Relaxed structures from a DFT study of N on O's site in amorphous In-Ga oxide (In:Ga = 1:2)

They can include metastable forms and reference structures, such as a clean host or a free molecule. Learned potentials proposed many of the starting structures, and made any amorphous part.

A periodic cell (Ga48In24NO107, charge -1), relaxed in r2SCAN:
180
Lattice="13.0232 0 0 0 13.0232 0 0 0 13.0232" pbc="T T T"
In 10.155 5.228 0.02
O 10.808 7.214 0.013
O 0.435 7.184 0.142
O 2.224 10.481 0.063
Ga 11.301 10.624 0.434
O 9.578 10.011 0.52
O 9.309 3.373 0.614
Ga 9.256 8.128 0.581
O 2.956 1.139 0.66
O 0.515 2.265 0.681
O 12.012 4.393 0.71
O 8.456 6.319 0.729
Ga 2.699 12.279 0.658
Ga 7.476 3.512 0.991
O 9.01 12.529 1.049
In 2.183 8.447 1.071
In 3.549 4.844 1.178
Ga 0.466 5.68 1.233
O 11.114 1.338 1.32
O 6.736 1.833 1.321
O 0.957 12.703 1.549
O 6.835 9.583 1.581
In 5.073 10.706 1.643
In 5.863 7.618 1.736
Ga 8.163 10.935 1.699
Ga 12.007 2.945 2.029
O 6.575 12.234 2
Ga 1.723 1.646 2.094
O 5.201 5.643 2.096
O 2.163 6.265 2.071
O 4.145 8.784 2.105
O 11.651 11.022 2.17
O 3.435 11.74 2.256
O 9.402 8.35 2.475
O 2.749 3.487 2.645
In 10.145 12.984 2.73
O 7.69 4.106 2.762
O 1.637 9.306 2.848
Ga 6.806 0.844 2.949
O 12.879 5.22 2.981
In 0.628 11.153 2.993
O 10.007 5.681 3.107
O 0.257 2.234 3.162
O 6.949 6.958 3.418
O 2.775 1.04 3.502
O 10.786 2.975 3.517
Ga 6.257 5.091 3.523
Ga 8.773 7.016 3.515
In 10.684 9.602 3.53
O 8.994 11.091 3.45
O 8.488 0.966 3.724
Ga 9.313 4.025 3.704
Ga 3.942 2.406 3.787
In 1.751 5.075 3.9
Ga 11.606 6.152 3.936
O 11.951 7.926 3.932
O 5.329 0.979 4.031
Ga 3.355 9.138 3.97
Ga 3.431 12.381 4.037
O 5.205 3.686 4.12
O 4.414 10.694 4.313
O 11.343 0.037 4.44
O 1.722 11.848 4.547
O 12.431 10.344 4.597
In 12.271 1.998 4.949
O 4.477 7.893 4.95
Ga 0.286 8.61 5.124
O 8.777 7.242 5.341
O 8.84 4.346 5.438
O 3.126 5.285 5.379
O 0.891 6.658 5.395
O 2.087 8.988 5.38
O 0.595 3.887 5.546
O 6.347 5.4 5.485
O 10.107 9.94 5.621
In 8.202 11.023 5.589
In 9.047 1.248 5.733
O 3.562 2.553 5.708
O 11.258 5.63 5.719
In 6.516 7.566 5.659
Ga 11.378 11.608 5.664
Ga 4.668 4.459 5.813
O 6.644 9.705 5.755
Ga 5.114 10.973 6.011
O 3.785 12.559 6.066
O 0.79 1.337 6.22
In 5.349 1.288 6.22
O 6.452 12.344 6.233
O 7.332 2.172 6.269
In 2.972 7.227 6.292
Ga 1.87 2.787 6.419
Ga 12.957 5.416 6.396
O 10.78 2.115 6.464
Ga 9.496 5.918 6.485
O 9.635 12.371 6.484
In 1.673 12.519 6.48
Ga 7.319 4.007 6.624
O 12.459 8.516 6.882
O 12.754 11.682 6.87
Ga 10.656 8.884 7.042
O 5.473 3.654 7.277
O 4.245 6.089 7.601
O 4.862 10.107 7.743
O 9.998 7.322 7.767
N 6.893 7.616 7.817
O 8.502 4.916 7.855
O 7.794 10.957 7.91
O 2.146 3.334 8.122
O 2.291 8.332 8.07
Ga 6.659 9.455 8.133
O 5.452 0.844 8.225
Ga 11.046 1.827 8.246
O 0.192 5.678 8.165
O 10.448 10.247 8.291
Ga 6.619 12.409 8.306
In 0.368 7.755 8.559
Ga 9.441 11.91 8.574
Ga 12.626 12.055 8.641
O 1.263 12.894 8.677
O 11.098 0.046 8.787
In 3.932 4.294 8.812
Ga 5.559 6.721 8.79
O 8.182 0.297 8.918
O 12.343 2.995 8.895
Ga 3.576 9.323 8.884
Ga 0.85 4.183 9.247
O 9.789 2.577 9.425
In 8.765 7.772 9.437
Ga 8.584 4.578 9.712
O 12.736 10.566 9.737
O 4.602 8.043 9.787
O 7.409 9.314 9.871
O 5.652 11.97 9.932
Ga 5.079 0.931 9.995
O 2.32 5.136 9.962
O 5.35 5.355 10.042
O 7.335 3.298 10.062
Ga 10.963 10.062 10.098
Ga 8.162 1.637 10.216
O 4.511 2.775 10.232
O 2.993 10.446 10.243
Ga 1.702 0.618 10.271
Ga 11.277 3.496 10.377
O 7.917 6.189 10.442
O 10.697 8.306 10.461
O 9.664 11.309 10.464
O 0.442 7.798 10.598
O 3.474 0.364 10.778
O 12.843 4.602 10.89
O 10.036 4.731 10.944
O 1.442 2.351 10.969
Ga 4.436 11.293 11.139
Ga 5.812 3.893 11.162
O 6.423 1.251 11.268
In 1.112 10.476 11.335
In 1.65 6.263 11.492
Ga 4.622 8.033 11.622
Ga 7.168 9.799 11.609
O 0.932 12.591 11.577
O 9.024 0.977 11.777
O 11.636 2.301 11.814
Ga 12.046 7.897 11.875
O 5.302 9.733 11.906
In 3.288 2.283 11.998
Ga 9.328 12.15 12.122
Ga 7.358 6.39 12.221
O 8.032 8.29 12.203
Ga 0.32 3.413 12.261
O 3.007 7.615 12.342
O 7.559 11.454 12.297
O 12.393 9.667 12.362
O 6.998 4.466 12.516
O 11.206 12.173 12.478
O 4.442 3.821 12.647
O 5.685 7.018 12.712
Ga 10.123 1.937 12.869
O 4.593 12.047 12.868
In 6.489 0.149 13.007
In 12.724 0.443 13.019
O 1.621 4.679 13.001

A periodic cell (Ga48In24NO107, charge -1), relaxed in HSE06:
180
Lattice="13.0232 0 0 0 13.0232 0 0 0 13.0232" pbc="T T T"
In 12.731 0.435 0.021
O 2.22 10.5 0.051
O 0.457 7.201 0.154
Ga 11.312 10.605 0.432
O 9.592 9.992 0.519
O 2.935 1.132 0.65
O 9.311 3.377 0.578
Ga 9.284 8.108 0.577
O 0.506 2.258 0.684
O 12.013 4.395 0.728
O 8.501 6.297 0.702
Ga 2.706 12.277 0.678
Ga 7.492 3.51 0.985
In 2.19 8.46 1.054
O 9.028 12.5 1.063
In 3.543 4.827 1.196
Ga 0.471 5.692 1.238
O 11.103 1.337 1.328
O 6.761 1.824 1.307
O 6.834 9.591 1.584
O 0.959 12.688 1.561
In 5.848 7.623 1.735
In 5.091 10.717 1.651
Ga 8.182 10.915 1.707
Ga 11.996 2.939 2.028
O 6.586 12.24 1.992
Ga 1.721 1.649 2.101
O 5.188 5.652 2.09
O 2.17 6.247 2.077
O 4.154 8.799 2.096
O 11.68 10.953 2.167
O 3.468 11.75 2.261
O 9.419 8.341 2.475
O 2.741 3.479 2.653
In 10.125 12.989 2.742
O 7.691 4.106 2.757
O 1.668 9.326 2.82
Ga 6.809 0.847 2.939
O 12.884 5.255 2.989
In 0.621 11.135 3.004
O 9.997 5.691 3.139
O 0.246 2.233 3.159
O 6.946 6.959 3.393
O 2.79 1.036 3.492
O 10.78 2.985 3.517
Ga 6.253 5.098 3.509
Ga 8.763 7.026 3.519
In 10.69 9.594 3.537
O 9.005 11.078 3.456
O 8.483 0.958 3.735
Ga 9.309 4.036 3.714
Ga 3.945 2.405 3.794
In 1.746 5.082 3.901
O 5.348 1.003 4.035
Ga 11.6 6.154 3.951
O 11.941 7.925 3.968
Ga 3.349 9.138 3.963
Ga 3.412 12.372 4.046
O 5.19 3.704 4.105
O 4.391 10.693 4.331
O 11.353 0.022 4.416
O 1.704 11.857 4.546
O 12.428 10.335 4.61
In 12.264 1.982 4.938
O 4.474 7.904 4.958
Ga 0.268 8.601 5.159
O 8.746 7.237 5.343
O 8.828 4.346 5.444
O 3.125 5.294 5.366
O 0.884 6.653 5.425
O 2.073 8.962 5.356
O 0.598 3.89 5.541
O 6.337 5.412 5.469
O 10.112 9.936 5.63
In 8.209 11.005 5.6
In 9.02 1.246 5.742
O 3.566 2.554 5.709
O 11.248 5.632 5.732
In 6.506 7.572 5.671
O 6.647 9.71 5.731
Ga 11.373 11.609 5.657
Ga 4.665 4.463 5.797
Ga 5.12 10.96 6.013
O 3.768 12.565 6.059
In 5.343 1.269 6.215
O 0.795 1.352 6.202
O 6.441 12.334 6.247
O 7.316 2.176 6.269
In 2.972 7.228 6.282
O 10.771 2.086 6.448
Ga 1.872 2.799 6.416
Ga 12.947 5.402 6.396
Ga 9.479 5.923 6.486
O 9.616 12.371 6.455
In 1.663 12.54 6.471
Ga 7.304 4.013 6.623
O 12.459 8.515 6.918
O 12.752 11.706 6.86
Ga 10.66 8.894 7.06
O 5.467 3.69 7.273
O 4.213 6.098 7.613
O 4.865 10.103 7.745
O 9.967 7.341 7.762
N 6.871 7.627 7.82
O 8.492 4.913 7.857
O 7.788 10.954 7.916
O 2.145 3.348 8.119
O 2.294 8.344 8.057
O 5.459 0.858 8.22
Ga 11.037 1.828 8.235
O 0.182 5.661 8.163
Ga 6.656 9.457 8.162
O 10.458 10.268 8.292
Ga 6.617 12.415 8.302
In 0.4 7.717 8.553
Ga 9.44 11.911 8.588
Ga 12.624 12.062 8.63
O 1.255 12.91 8.672
O 11.093 0.046 8.761
In 3.925 4.301 8.817
Ga 5.535 6.728 8.781
O 8.18 0.291 8.922
O 12.339 2.983 8.889
Ga 3.572 9.328 8.887
Ga 0.847 4.184 9.252
O 9.787 2.566 9.424
In 8.766 7.763 9.444
Ga 8.583 4.572 9.712
O 12.742 10.588 9.74
O 4.597 8.051 9.791
O 7.435 9.309 9.882
O 5.629 11.973 9.91
Ga 5.077 0.934 9.988
O 2.311 5.143 9.965
O 5.35 5.356 10.03
O 7.348 3.294 10.1
Ga 10.977 10.069 10.094
Ga 8.161 1.626 10.227
O 4.521 2.783 10.238
O 2.994 10.449 10.248
Ga 1.697 0.635 10.265
Ga 11.282 3.478 10.373
O 7.933 6.186 10.451
O 10.692 8.321 10.452
O 9.691 11.322 10.471
O 0.426 7.738 10.583
O 3.468 0.384 10.771
O 12.841 4.578 10.888
O 10.048 4.724 10.922
O 1.455 2.36 10.977
Ga 4.447 11.288 11.139
Ga 5.804 3.908 11.165
O 6.427 1.22 11.259
In 1.111 10.529 11.333
In 1.661 6.26 11.506
Ga 4.629 8.038 11.624
Ga 7.186 9.789 11.623
O 0.908 12.62 11.564
O 9.03 0.967 11.786
O 11.636 2.302 11.819
Ga 12.055 7.902 11.854
O 5.319 9.733 11.887
In 3.294 2.271 11.997
Ga 9.342 12.146 12.132
Ga 7.368 6.387 12.229
O 8.039 8.284 12.222
Ga 0.325 3.408 12.264
O 3.014 7.619 12.34
O 12.398 9.673 12.328
O 7.575 11.452 12.293
O 6.968 4.475 12.534
O 11.216 12.172 12.511
O 4.412 3.821 12.649
O 5.703 7.039 12.715
Ga 10.13 1.932 12.867
O 4.605 12.043 12.864
In 6.498 0.136 13
O 1.607 4.687 13.004
In 10.181 5.218 13.005
O 10.832 7.202 13.011
